Relaxed structures from a DFT study of Y on Hf's site in free-standing monolayer 1T-HfS2

They can include metastable forms and reference structures, such as a clean host or a free molecule. Learned potentials proposed many of the starting structures, and made any amorphous part.

A slab (Hf35S72Y, charge +2, net moment 3 μB), relaxed in r2SCAN+rVV10:
108
Lattice="21.7999 0 0 -10.8999 18.8793 0 0 0 19" pbc="T T F"
S 1.957 1.131 8.048
S 19.842 1.131 8.046
S 1.823 7.35 8.049
S -0.001 10.49 8.043
S 3.638 10.486 8.048
S -5.446 13.624 8.05
S -1.816 13.635 8.044
S 1.815 13.635 8.043
S 5.446 13.625 8.048
S 10.899 16.619 8.046
S 5.494 1.064 8.061
S 9.094 1.059 8.065
S 12.707 1.059 8.067
S 16.305 1.065 8.062
S 0 4.221 8.056
S 3.668 4.225 8.061
S 7.28 4.203 8.073
S 10.9 4.199 8.077
S 14.521 4.202 8.074
S 18.13 4.225 8.062
S -1.825 7.35 8.051
S 5.465 7.346 8.063
S 9.087 7.339 8.075
S 12.713 7.339 8.076
S 16.336 7.345 8.067
S -3.639 10.486 8.051
S 7.27 10.473 8.062
S 10.9 10.472 8.07
S 14.53 10.473 8.064
S 9.074 13.589 8.057
S 12.726 13.589 8.058
S -7.244 16.769 8.057
S -3.622 16.784 8.05
S 0 16.787 8.051
S 3.622 16.785 8.05
S 7.244 16.769 8.054
Y -0.001 0 9.488
Hf 3.675 0.002 9.498
Hf 7.282 0 9.5
Hf 10.9 0 9.501
Hf 14.518 0 9.502
Hf 18.124 0 9.497
Hf 9.088 3.15 9.517
Hf 12.711 3.15 9.518
Hf -1.838 3.183 9.499
Hf 1.836 3.183 9.499
Hf 5.467 3.158 9.513
Hf 16.332 3.158 9.516
Hf -3.64 6.306 9.502
Hf 0 6.314 9.487
Hf 3.641 6.306 9.498
Hf 7.272 6.296 9.515
Hf 10.9 6.293 9.519
Hf 14.528 6.296 9.517
Hf -5.45 9.439 9.501
Hf -1.817 9.446 9.485
Hf 1.816 9.446 9.483
Hf 5.45 9.439 9.498
Hf 9.083 9.433 9.514
Hf 12.716 9.434 9.515
Hf -7.259 12.573 9.499
Hf -3.628 12.584 9.484
Hf 0 12.586 9.48
Hf 3.628 12.583 9.482
Hf 7.259 12.573 9.496
Hf 10.899 12.564 9.509
Hf -5.433 15.723 9.487
Hf -1.812 15.729 9.485
Hf 1.811 15.729 9.484
Hf 5.43 15.722 9.486
Hf 9.059 15.697 9.495
Hf 12.735 15.694 9.496
S 3.654 2.11 10.943
S 18.147 2.108 10.942
S 0 2.252 10.944
S -1.824 5.287 10.939
S 1.826 5.289 10.938
S 5.453 5.255 10.949
S -3.63 8.406 10.936
S 0.001 8.406 10.927
S 3.63 8.405 10.933
S 7.262 8.394 10.948
S 14.538 8.394 10.95
S -5.437 11.534 10.935
S -1.813 11.54 10.924
S 1.813 11.539 10.923
S 5.436 11.533 10.933
S 9.076 11.529 10.947
S 12.723 11.53 10.948
S -7.234 14.655 10.937
S -3.621 14.676 10.928
S 0 14.679 10.924
S 3.62 14.676 10.927
S 7.234 14.654 10.935
S 10.899 14.659 10.938
S -8.951 17.753 10.942
S -5.409 17.816 10.938
S -1.807 17.82 10.936
S 1.805 17.819 10.936
S 5.409 17.815 10.937
S 8.949 17.751 10.942
S 7.277 2.095 10.95
S 10.9 2.092 10.951
S 14.522 2.095 10.953
S 9.084 5.245 10.956
S 12.715 5.245 10.957
S 16.346 5.255 10.953
S 10.9 8.39 10.955

A slab (Hf35S72Y, charge +1), relaxed in r2SCAN+rVV10:
108
Lattice="21.7999 0 0 -10.8999 18.8793 0 0 0 19" pbc="T T F"
S 9.063 1.064 7.803
S 12.738 1.065 7.804
S 10.901 4.197 7.849
S 0 10.492 7.846
S -1.836 13.626 7.807
S 1.836 13.626 7.807
S 0.001 16.787 7.777
S 7.208 4.175 7.88
S 14.592 4.175 7.882
S 5.442 7.344 7.88
S 9.074 7.346 7.886
S 12.727 7.345 7.887
S 16.358 7.343 7.882
S -1.803 7.372 7.916
S 1.803 7.372 7.915
S -3.65 10.495 7.859
S 3.651 10.495 7.859
S 7.285 10.506 7.923
S 14.515 10.505 7.923
S -5.502 13.63 7.899
S 5.502 13.631 7.9
S -3.689 16.769 7.852
S 3.69 16.769 7.854
S 5.301 0.968 8.015
S 16.5 0.969 8.016
S 1.055 1.253 8.036
S 20.743 1.252 8.037
S 3.54 4.168 7.984
S 18.259 4.168 7.986
S 10.9 10.527 7.965
S 0 4.349 8.055
S 9.107 13.688 8.081
S 12.693 13.688 8.081
S -7.343 16.85 8.134
S 7.343 16.849 8.134
S 10.899 16.831 8.373
Hf 7.319 0.009 9.24
Hf 10.901 0 9.223
Hf 14.482 0.009 9.241
Hf 0 12.607 9.239
Hf -1.811 15.729 9.213
Hf 1.812 15.729 9.215
Hf 9.076 3.16 9.285
Hf 12.725 3.16 9.287
Hf -3.638 6.344 9.329
Hf 3.638 6.343 9.328
Hf 7.255 6.286 9.315
Hf 10.9 6.29 9.296
Hf 14.545 6.286 9.317
Hf 5.46 9.45 9.323
Hf 16.341 9.45 9.324
Hf -1.821 9.479 9.307
Hf 1.821 9.479 9.307
Hf -3.624 12.568 9.289
Hf 3.625 12.568 9.289
Hf -5.426 15.64 9.347
Hf 5.426 15.64 9.348
Hf 5.416 3.142 9.351
Hf 16.384 3.142 9.354
Hf 0 6.413 9.446
Hf 9.083 9.422 9.355
Hf 12.717 9.422 9.355
Hf 7.282 12.566 9.421
Hf 14.518 12.566 9.42
Hf 10.9 12.561 9.484
Hf -1.745 3.302 9.561
Hf 1.746 3.302 9.56
Hf 9.092 15.703 9.636
Hf 12.707 15.703 9.635
Hf -7.068 18.712 9.75
Hf 7.07 18.712 9.749
Y 0.001 0.006 10.234
S 7.281 2.078 10.724
S 10.9 2.075 10.683
S 14.52 2.078 10.726
S 9.081 5.224 10.732
S 12.718 5.224 10.733
S -1.803 11.591 10.723
S 1.803 11.59 10.723
S -3.572 14.681 10.728
S 0 14.707 10.665
S 3.572 14.681 10.73
S -1.789 17.826 10.67
S 1.79 17.826 10.671
S 3.574 2.095 10.821
S 18.227 2.094 10.822
S 5.444 5.244 10.766
S 16.357 5.244 10.768
S 10.9 8.35 10.773
S -3.631 8.428 10.761
S 3.631 8.427 10.76
S 7.251 8.366 10.765
S 14.549 8.367 10.766
S 0 8.54 10.804
S -5.398 11.519 10.774
S 5.399 11.518 10.775
S -1.837 5.418 10.884
S 1.838 5.417 10.883
S 9.058 11.476 10.858
S 12.742 11.477 10.858
S -7.144 14.603 10.897
S 7.145 14.603 10.899
S -5.237 17.752 10.911
S 5.239 17.753 10.912
S 10.9 14.588 11.039
S 0.001 2.502 11.188
S -8.788 17.681 11.223
S 8.789 17.681 11.223

A slab (Hf35S72Y, charge +1), relaxed in r2SCAN+rVV10:
108
Lattice="21.7999 0 0 -10.8999 18.8793 0 0 0 19" pbc="T T F"
S 19.85 1.044 7.836
S 18.018 4.234 7.848
S 0.051 4.155 7.901
S 3.842 4.288 7.906
S -1.821 7.37 7.907
S 1.88 1.1 7.991
S 16.342 1.075 8.045
S 14.408 4.244 7.999
S 1.864 7.348 7.992
S 16.266 7.372 7.991
S -3.653 10.513 7.989
S 0.008 10.505 7.988
S 3.657 10.477 8.042
S 14.495 10.489 8.049
S 9.071 13.53 8.033
S -5.459 13.644 8.046
S 1.818 13.637 8.041
S 5.439 13.599 8.04
S -1.819 13.65 8.038
S 10.898 16.639 8.008
S 7.238 16.674 7.954
S -7.26 16.777 8.047
S 3.62 16.78 8.042
S 5.502 1.071 8.08
S 9.102 1.073 8.113
S 12.698 1.079 8.101
S 7.312 4.207 8.125
S 10.902 4.201 8.145
S 5.49 7.335 8.093
S 9.09 7.322 8.139
S 12.681 7.333 8.105
S 7.271 10.438 8.082
S 10.888 10.451 8.088
S 12.714 13.604 8.062
S -3.627 16.784 8.063
S -0.002 16.792 8.065
Hf 19.894 3.207 9.052
Hf 2.095 3.278 9.119
Hf 16.165 3.263 9.268
Hf -3.653 6.351 9.342
Hf 7.269 18.738 9.314
Hf -0.014 6.313 9.361
Hf 1.801 9.449 9.423
Hf -5.456 9.472 9.43
Hf -1.825 9.458 9.388
Hf 9.091 15.672 9.424
Hf 3.669 6.376 9.514
Hf 14.502 6.372 9.533
Hf 5.465 9.461 9.521
Hf 12.702 9.465 9.526
Hf -7.272 12.597 9.491
Hf -3.64 12.598 9.466
Hf -0.007 12.593 9.463
Hf 3.62 12.568 9.481
Hf 7.267 12.571 9.499
Hf 10.898 12.572 9.507
Hf -5.459 15.732 9.499
Hf -1.819 15.725 9.503
Hf 1.814 15.726 9.485
Hf 5.43 15.676 9.479
Hf 12.708 15.724 9.495
Hf -7.273 18.869 9.47
Hf -3.629 18.851 9.503
Hf 0.002 18.854 9.518
Hf 3.635 18.862 9.478
Y 10.839 18.872 9.473
Hf 5.551 3.127 9.552
Hf 9.101 3.142 9.576
Hf 12.661 3.131 9.597
Hf 7.281 6.304 9.589
Hf 10.894 6.305 9.599
Hf 9.082 9.435 9.559
S -1.858 5.23 10.676
S 3.546 2.179 10.831
S 1.781 5.15 10.76
S 16.389 5.204 10.819
S -3.626 8.374 10.827
S -0.025 8.353 10.827
S 14.632 2.136 10.895
S 3.589 8.397 10.933
S 14.566 8.41 10.945
S -5.436 11.523 10.904
S -1.819 11.505 10.874
S 1.796 11.512 10.897
S 5.423 11.527 10.944
S 7.236 14.642 10.905
S -7.257 14.669 10.932
S -3.633 14.671 10.926
S 0.003 14.667 10.922
S 3.624 14.669 10.922
S 10.885 14.663 10.924
S 8.905 17.675 10.873
S -8.998 17.803 10.937
S -5.448 17.837 10.929
S 1.839 17.823 10.937
S 5.468 17.835 10.862
S 18.608 1.957 10.96
S 7.27 2.077 10.999
S 10.911 2.071 11.016
S 5.424 5.245 10.962
S 9.085 5.237 11.025
S 12.747 5.252 10.992
S 7.251 8.402 10.997
S 10.91 8.406 11.001
S 9.075 11.538 10.961
S 12.725 11.537 10.953
S -1.809 17.814 10.953
S -1.096 2.048 11.164

A slab (Hf35S72Y, net moment 1 μB), relaxed in r2SCAN+rVV10:
108
Lattice="21.7999 0 0 -10.8999 18.8793 0 0 0 19" pbc="T T F"
S 1.95 1.125 8.028
S 19.85 1.126 8.029
S 0 4.22 8.044
S 16.339 7.348 8.048
S -1.82 7.353 8.042
S 1.822 7.355 8.045
S -3.633 10.489 8.041
S 0.002 10.493 8.043
S 3.636 10.49 8.049
S -5.444 13.627 8.047
S -1.813 13.636 8.044
S 1.817 13.636 8.049
S 10.9 16.625 8.037
S -3.622 16.781 8.049
S 5.489 1.058 8.06
S 9.096 1.054 8.059
S 12.707 1.054 8.06
S 16.312 1.058 8.062
S 3.664 4.225 8.055
S 7.28 4.2 8.061
S 10.901 4.196 8.062
S 14.523 4.199 8.059
S 18.138 4.222 8.054
S 9.088 7.341 8.058
S 12.714 7.34 8.056
S 5.463 7.351 8.053
S 7.268 10.478 8.058
S 10.901 10.478 8.061
S 14.533 10.478 8.052
S 5.445 13.628 8.057
S 9.074 13.597 8.067
S 12.726 13.598 8.064
S -7.249 16.769 8.053
S 0.002 16.784 8.051
S 3.624 16.781 8.056
S 7.248 16.768 8.058
Y 0.002 0 9.499
Hf 3.643 -0.002 9.497
Hf 7.271 0 9.496
Hf 10.902 0 9.497
Hf 14.532 0 9.5
Hf 18.16 0.002 9.498
Hf 5.451 3.147 9.498
Hf 9.084 3.146 9.501
Hf 12.715 3.146 9.501
Hf -1.821 3.154 9.494
Hf 1.819 3.154 9.489
Hf 16.346 3.152 9.498
Hf -3.635 6.296 9.484
Hf 0.002 6.298 9.485
Hf 3.636 6.296 9.489
Hf 7.267 6.294 9.495
Hf 10.9 6.292 9.497
Hf 14.532 6.296 9.493
Hf -5.449 9.44 9.485
Hf -1.817 9.441 9.481
Hf 1.818 9.441 9.486
Hf 5.451 9.441 9.493
Hf 9.083 9.438 9.497
Hf 12.718 9.439 9.495
Hf -7.266 12.583 9.494
Hf -3.632 12.585 9.482
Hf 0.001 12.586 9.483
Hf 3.634 12.585 9.491
Hf 7.267 12.584 9.5
Hf 10.9 12.582 9.503
Hf -9.079 15.725 9.507
Hf -5.445 15.731 9.487
Hf -1.814 15.732 9.487
Hf 1.816 15.733 9.491
Hf 5.447 15.731 9.5
Hf 9.079 15.73 9.508
S 3.654 2.111 10.939
S 7.278 2.099 10.94
S 10.901 2.097 10.941
S 14.523 2.102 10.94
S 18.148 2.112 10.94
S 9.087 5.247 10.937
S 12.716 5.248 10.936
S -1.828 5.287 10.924
S 1.828 5.286 10.924
S 5.458 5.255 10.935
S 16.344 5.256 10.933
S -3.633 8.404 10.923
S -0.001 8.405 10.922
S 3.634 8.404 10.928
S 7.267 8.391 10.936
S 10.902 8.387 10.936
S 14.537 8.391 10.931
S -5.436 11.529 10.926
S -1.814 11.539 10.92
S 1.812 11.539 10.925
S 5.438 11.529 10.934
S 9.08 11.522 10.942
S 12.725 11.522 10.939
S -7.233 14.653 10.932
S -3.621 14.676 10.924
S -0.001 14.68 10.925
S 3.62 14.677 10.932
S 7.237 14.654 10.939
S 10.902 14.657 10.949
S -5.409 17.819 10.931
S -1.806 17.823 10.932
S 1.806 17.824 10.935
S 5.412 17.822 10.937
S 0.002 2.259 10.962
S -8.946 17.755 10.969
S 8.949 17.755 10.972

A slab (Hf35S72Y, net moment 1 μB), relaxed in r2SCAN+rVV10:
108
Lattice="21.7999 0 0 -10.8999 18.8793 0 0 0 19" pbc="T T F"
S 9.063 1.059 7.794
S 12.739 1.06 7.8
S 10.9 4.194 7.846
S 0.001 10.495 7.848
S -1.834 13.627 7.809
S 1.836 13.627 7.806
S 0 16.781 7.784
S 7.209 4.174 7.877
S 14.59 4.174 7.878
S 5.444 7.345 7.872
S 9.074 7.347 7.881
S 12.725 7.346 7.878
S 16.356 7.345 7.875
S -1.807 7.377 7.906
S 1.807 7.377 7.909
S -3.651 10.496 7.86
S 3.651 10.496 7.862
S 7.285 10.506 7.927
S 14.514 10.505 7.926
S -5.501 13.63 7.899
S 5.502 13.631 7.906
S -3.686 16.765 7.861
S 3.689 16.765 7.863
S 5.308 0.966 8.01
S 16.495 0.966 8.01
S 1.051 1.26 8.003
S 20.737 1.259 8.007
S 3.544 4.17 7.974
S 18.254 4.17 7.975
S -0.002 4.355 8.04
S 10.9 10.525 7.968
S 9.105 13.683 8.081
S 12.694 13.683 8.08
S -7.337 16.841 8.132
S 7.337 16.842 8.136
S 10.898 16.819 8.359
Hf 10.9 0.001 9.226
Hf 0.001 12.611 9.248
Hf -1.808 15.73 9.223
Hf 1.81 15.731 9.225
Hf 7.328 0.008 9.251
Hf 14.473 0.006 9.252
Hf 5.42 3.139 9.345
Hf 16.379 3.141 9.348
Hf 9.077 3.157 9.283
Hf 12.722 3.158 9.284
Hf -3.643 6.346 9.324
Hf 3.644 6.346 9.326
Hf 7.259 6.283 9.313
Hf 10.899 6.285 9.296
Hf 14.54 6.285 9.315
Hf -1.821 9.486 9.305
Hf 1.823 9.485 9.306
Hf 5.46 9.45 9.326
Hf 16.341 9.45 9.324
Hf -3.62 12.571 9.294
Hf 3.622 12.572 9.296
Hf 0 6.421 9.432
Hf 9.082 9.417 9.36
Hf 12.717 9.417 9.359
Hf 7.278 12.563 9.429
Hf 14.522 12.564 9.425
Hf -5.419 15.638 9.355
Hf 5.423 15.64 9.361
Hf -1.748 3.307 9.543
Hf 1.747 3.308 9.541
Hf 10.899 12.557 9.489
Hf 9.09 15.699 9.635
Hf 12.712 15.699 9.63
Hf -7.058 18.71 9.741
Hf 7.062 18.714 9.744
Y 0.001 0.003 10.193
S 7.28 2.084 10.725
S 10.901 2.081 10.684
S 14.519 2.084 10.727
S 9.081 5.223 10.74
S 12.719 5.224 10.736
S -1.803 11.589 10.736
S 1.804 11.588 10.733
S -3.571 14.68 10.738
S 0.001 14.709 10.676
S 3.572 14.681 10.74
S -1.786 17.828 10.684
S 1.788 17.828 10.689
S 3.57 2.095 10.809
S 18.229 2.098 10.813
S 5.444 5.242 10.765
S 16.357 5.244 10.769
S 10.9 8.349 10.775
S -3.631 8.428 10.759
S 3.631 8.427 10.762
S 7.253 8.365 10.767
S 14.549 8.366 10.766
S 0 8.537 10.8
S -5.399 11.517 10.781
S 5.399 11.517 10.788
S -1.835 5.415 10.874
S 1.835 5.414 10.876
S 9.06 11.475 10.866
S 12.742 11.476 10.867
S -7.15 14.604 10.902
S 7.151 14.605 10.907
S -5.238 17.754 10.922
S 5.242 17.756 10.922
S 10.903 14.591 11.039
S -0.001 2.492 11.164
S -8.793 17.69 11.211
S 8.796 17.691 11.216

A slab (Hf35S72Y, charge +1), relaxed in HSE06:
108
Lattice="21.8967 0 0 -10.9484 18.9631 0 0 0 19" pbc="T T F"
S 9.106 1.063 7.816
S 12.791 1.063 7.815
S -1.844 13.683 7.818
S 1.844 13.683 7.817
S 0 16.857 7.79
S 7.243 4.189 7.887
S 10.948 4.211 7.857
S 14.653 4.189 7.885
S -1.812 7.405 7.914
S 1.812 7.405 7.914
S 5.47 7.376 7.883
S 9.114 7.376 7.892
S 12.782 7.376 7.891
S 16.426 7.377 7.883
S -3.668 10.54 7.864
S 0 10.537 7.85
S 3.668 10.54 7.864
S 7.318 10.552 7.932
S 14.578 10.552 7.931
S -5.525 13.686 7.912
S 5.525 13.686 7.911
S -3.703 16.838 7.868
S 3.703 16.838 7.867
S 5.334 0.961 8.028
S 16.563 0.961 8.026
S 1.047 1.276 8.012
S 20.849 1.276 8.013
S 3.563 4.187 7.982
S 18.334 4.188 7.98
S 0 4.376 8.044
S 10.948 10.572 7.972
S 9.145 13.746 8.09
S 12.751 13.746 8.09
S -7.364 16.919 8.146
S 7.365 16.919 8.144
S 10.948 16.901 8.375
Hf 0 12.657 9.244
Hf -1.818 15.792 9.224
Hf 1.818 15.792 9.223
Hf 0 18.958 9.234
Hf 7.358 0.003 9.253
Hf 14.539 0.003 9.252
Hf 9.116 3.171 9.292
Hf 12.78 3.171 9.291
Hf 16.455 3.152 9.349
Hf 7.288 6.311 9.317
Hf 10.948 6.315 9.297
Hf 14.609 6.311 9.316
Hf -3.656 6.369 9.323
Hf 3.656 6.369 9.323
Hf -1.831 9.518 9.305
Hf 1.83 9.518 9.306
Hf 5.485 9.489 9.327
Hf 16.412 9.489 9.326
Hf -3.64 12.619 9.296
Hf 3.64 12.619 9.295
Hf 5.441 3.151 9.351
Hf 0 6.444 9.44
Hf 9.124 9.462 9.358
Hf 12.773 9.462 9.357
Hf 7.315 12.62 9.428
Hf 14.582 12.619 9.429
Hf -5.446 15.701 9.359
Hf 5.446 15.701 9.358
Hf -1.749 3.321 9.544
Hf 1.749 3.323 9.545
Hf 10.948 12.617 9.488
Hf 9.132 15.774 9.638
Hf 12.764 15.774 9.638
Hf -7.083 18.783 9.762
Hf 7.084 18.784 9.759
Y 0 0.012 10.198
S 7.312 2.087 10.726
S 10.949 2.083 10.687
S 14.586 2.086 10.725
S 9.122 5.247 10.731
S 12.775 5.246 10.73
S -1.811 11.634 10.723
S 1.811 11.634 10.723
S -3.586 14.738 10.736
S 3.586 14.738 10.735
S 0 14.764 10.67
S -1.795 17.899 10.679
S 1.796 17.899 10.678
S 3.581 2.099 10.804
S 18.315 2.099 10.803
S 5.466 5.264 10.761
S 16.43 5.263 10.76
S 7.284 8.4 10.764
S 10.948 8.384 10.771
S 14.613 8.399 10.763
S -3.647 8.46 10.755
S 3.647 8.46 10.756
S 0 8.573 10.798
S -5.424 11.565 10.777
S 5.424 11.565 10.777
S -1.845 5.439 10.872
S 1.845 5.439 10.873
S 9.1 11.524 10.859
S 12.796 11.524 10.859
S -7.181 14.667 10.902
S 7.18 14.667 10.901
S -5.252 17.821 10.925
S 5.253 17.822 10.923
S 10.948 14.654 11.038
S 0 2.511 11.165
S -8.838 17.77 11.21
S 8.837 17.77 11.209

A slab (Hf35S72Y, charge +1), relaxed in HSE06:
108
Lattice="21.8967 0 0 -10.9484 18.9631 0 0 0 19" pbc="T T F"
S 19.944 1.044 7.838
S 18.102 4.245 7.844
S 0.049 4.162 7.897
S 3.869 4.311 7.871
S -1.829 7.394 7.892
S 7.275 16.752 7.94
S 1.879 1.106 7.987
S 16.424 1.083 8.039
S 14.458 4.273 7.967
S 1.87 7.377 7.965
S 16.343 7.402 7.975
S 0.007 10.549 7.96
S 3.674 10.525 8.01
S 14.563 10.536 8.025
S -3.666 10.556 7.965
S 9.115 13.595 8.012
S -5.481 13.705 8.018
S -1.826 13.71 8.007
S 1.828 13.699 8.01
S 5.467 13.665 8.015
S 12.774 13.668 8.041
S 10.948 16.715 7.999
S -7.293 16.854 8.023
S -3.642 16.858 8.032
S 0 16.866 8.035
S 3.642 16.858 8.02
S 5.526 1.076 8.051
S 9.145 1.079 8.081
S 12.758 1.086 8.076
S 7.348 4.229 8.091
S 10.949 4.224 8.115
S 5.519 7.372 8.059
S 9.134 7.36 8.109
S 12.739 7.37 8.08
S 7.307 10.49 8.053
S 10.939 10.502 8.063
Hf 19.979 3.212 9.057
Hf 2.12 3.298 9.088
Hf 16.214 3.289 9.232
Hf -0.011 6.337 9.339
Hf -3.668 6.377 9.328
Hf 7.309 18.818 9.308
Hf -5.478 9.515 9.404
Hf -1.831 9.498 9.362
Hf 1.812 9.491 9.389
Hf -0.005 12.648 9.428
Hf 3.638 12.625 9.446
Hf -3.653 12.653 9.434
Hf 9.135 15.739 9.407
Hf -7.302 18.954 9.444
Hf 5.583 3.144 9.516
Hf 9.141 3.158 9.54
Hf 3.692 6.409 9.476
Hf 14.563 6.408 9.509
Hf 5.492 9.506 9.484
Hf 9.124 9.48 9.528
Hf 12.759 9.511 9.499
Hf 7.301 12.628 9.471
Hf 10.95 12.63 9.482
Hf -7.301 12.654 9.462
Hf 5.456 15.748 9.456
Hf -5.481 15.802 9.467
Hf -1.825 15.795 9.468
Hf 1.824 15.797 9.453
Hf 12.769 15.794 9.474
Hf -3.642 18.935 9.468
Hf 0.002 18.938 9.485
Hf 3.652 18.949 9.457
Y 10.887 18.945 9.467
Hf 12.708 3.148 9.566
Hf 7.316 6.335 9.554
Hf 10.942 6.337 9.569
S 1.805 5.176 10.726
S -1.863 5.251 10.66
S 3.575 2.195 10.797
S 16.453 5.225 10.791
S -3.64 8.413 10.801
S -0.019 8.391 10.795
S -1.824 11.557 10.839
S 5.489 17.912 10.84
S 14.687 2.153 10.863
S 5.453 5.271 10.923
S 3.611 8.437 10.894
S 14.63 8.452 10.917
S -5.456 11.576 10.871
S 1.806 11.563 10.858
S 5.448 11.579 10.907
S 9.117 11.589 10.929
S 12.785 11.59 10.923
S -7.281 14.733 10.902
S -3.646 14.736 10.889
S 0.005 14.732 10.883
S 3.639 14.733 10.888
S 7.269 14.705 10.879
S 10.938 14.725 10.9
S 8.948 17.747 10.859
S -9.026 17.879 10.912
S -5.466 17.917 10.894
S -1.816 17.893 10.914
S 1.845 17.902 10.904
S 18.713 1.949 10.964
S 7.307 2.086 10.96
S 10.955 2.081 10.98
S 9.125 5.262 10.988
S 12.799 5.278 10.96
S 7.284 8.441 10.959
S 10.959 8.446 10.968
S -1.105 2.041 11.162

A slab (Hf35S72Y, net moment 1 μB), relaxed in HSE06:
108
Lattice="21.8967 0 0 -10.9484 18.9631 0 0 0 19" pbc="T T F"
S 1.954 1.126 8.038
S 19.942 1.128 8.037
S 10.95 16.707 8.039
S 5.511 1.061 8.059
S 9.135 1.057 8.053
S 12.764 1.056 8.052
S 16.386 1.062 8.057
S -0.001 4.236 8.052
S 3.675 4.243 8.062
S 7.308 4.22 8.058
S 10.948 4.217 8.053
S 14.59 4.219 8.053
S 18.222 4.241 8.057
S -1.827 7.386 8.055
S 1.828 7.385 8.059
S 5.483 7.382 8.063
S 9.125 7.374 8.059
S 12.771 7.373 8.054
S 16.415 7.381 8.053
S -3.647 10.535 8.057
S 0.001 10.537 8.063
S 3.649 10.535 8.063
S 7.297 10.524 8.063
S 10.948 10.524 8.06
S 14.6 10.523 8.055
S -5.463 13.687 8.058
S -1.82 13.692 8.062
S 1.823 13.693 8.063
S 5.467 13.687 8.06
S 9.112 13.659 8.064
S 12.785 13.659 8.061
S -7.275 16.842 8.056
S -3.637 16.85 8.057
S 7.28 16.845 8.053
S 0.001 16.853 8.057
S 3.639 16.852 8.056
Y 0.001 -0.001 9.512
Hf 3.659 -0.002 9.496
Hf 7.303 -0.002 9.491
Hf 10.95 -0.002 9.489
Hf 14.598 -0.001 9.49
Hf 18.241 -0.001 9.497
Hf -1.827 3.166 9.497
Hf 1.828 3.163 9.494
Hf 5.477 3.161 9.494
Hf 9.125 3.159 9.489
Hf 12.772 3.16 9.487
Hf 16.42 3.162 9.492
Hf -3.649 6.321 9.49
Hf 0.002 6.322 9.492
Hf 3.651 6.321 9.498
Hf 7.299 6.321 9.495
Hf 10.949 6.321 9.491
Hf 14.598 6.322 9.488
Hf -5.472 9.481 9.49
Hf -1.824 9.48 9.496
Hf 1.828 9.48 9.499
Hf 5.476 9.48 9.5
Hf 9.123 9.48 9.496
Hf 12.775 9.481 9.491
Hf -7.296 12.64 9.493
Hf -3.645 12.639 9.497
Hf 0.004 12.64 9.497
Hf 3.652 12.639 9.499
Hf 7.3 12.641 9.499
Hf 10.948 12.639 9.496
Hf -9.118 15.795 9.497
Hf -5.468 15.799 9.493
Hf -1.82 15.8 9.496
Hf 1.826 15.802 9.496
Hf 5.473 15.8 9.493
Hf 9.123 15.798 9.496
S 3.675 2.117 10.936
S 7.315 2.107 10.928
S 10.951 2.106 10.925
S 14.585 2.109 10.926
S 18.225 2.12 10.933
S -1.835 5.306 10.926
S 1.838 5.304 10.929
S 5.486 5.273 10.933
S 9.13 5.267 10.927
S 12.773 5.267 10.923
S 16.414 5.277 10.926
S -3.65 8.438 10.928
S 0.002 8.437 10.93
S 3.654 8.438 10.934
S 7.303 8.425 10.935
S 10.952 8.422 10.928
S 14.6 8.426 10.926
S -5.463 11.579 10.928
S -1.819 11.588 10.932
S 1.825 11.588 10.934
S 5.468 11.58 10.935
S 9.124 11.575 10.935
S 12.781 11.575 10.93
S -7.267 14.716 10.93
S -3.635 14.74 10.932
S 0.003 14.744 10.932
S 3.642 14.742 10.931
S 7.273 14.719 10.93
S 10.952 14.722 10.938
S -5.43 17.899 10.929
S -1.811 17.904 10.927
S 1.815 17.905 10.927
S 5.435 17.9 10.926
S 0.002 2.268 10.962
S -8.979 17.826 10.963
S 8.985 17.828 10.963
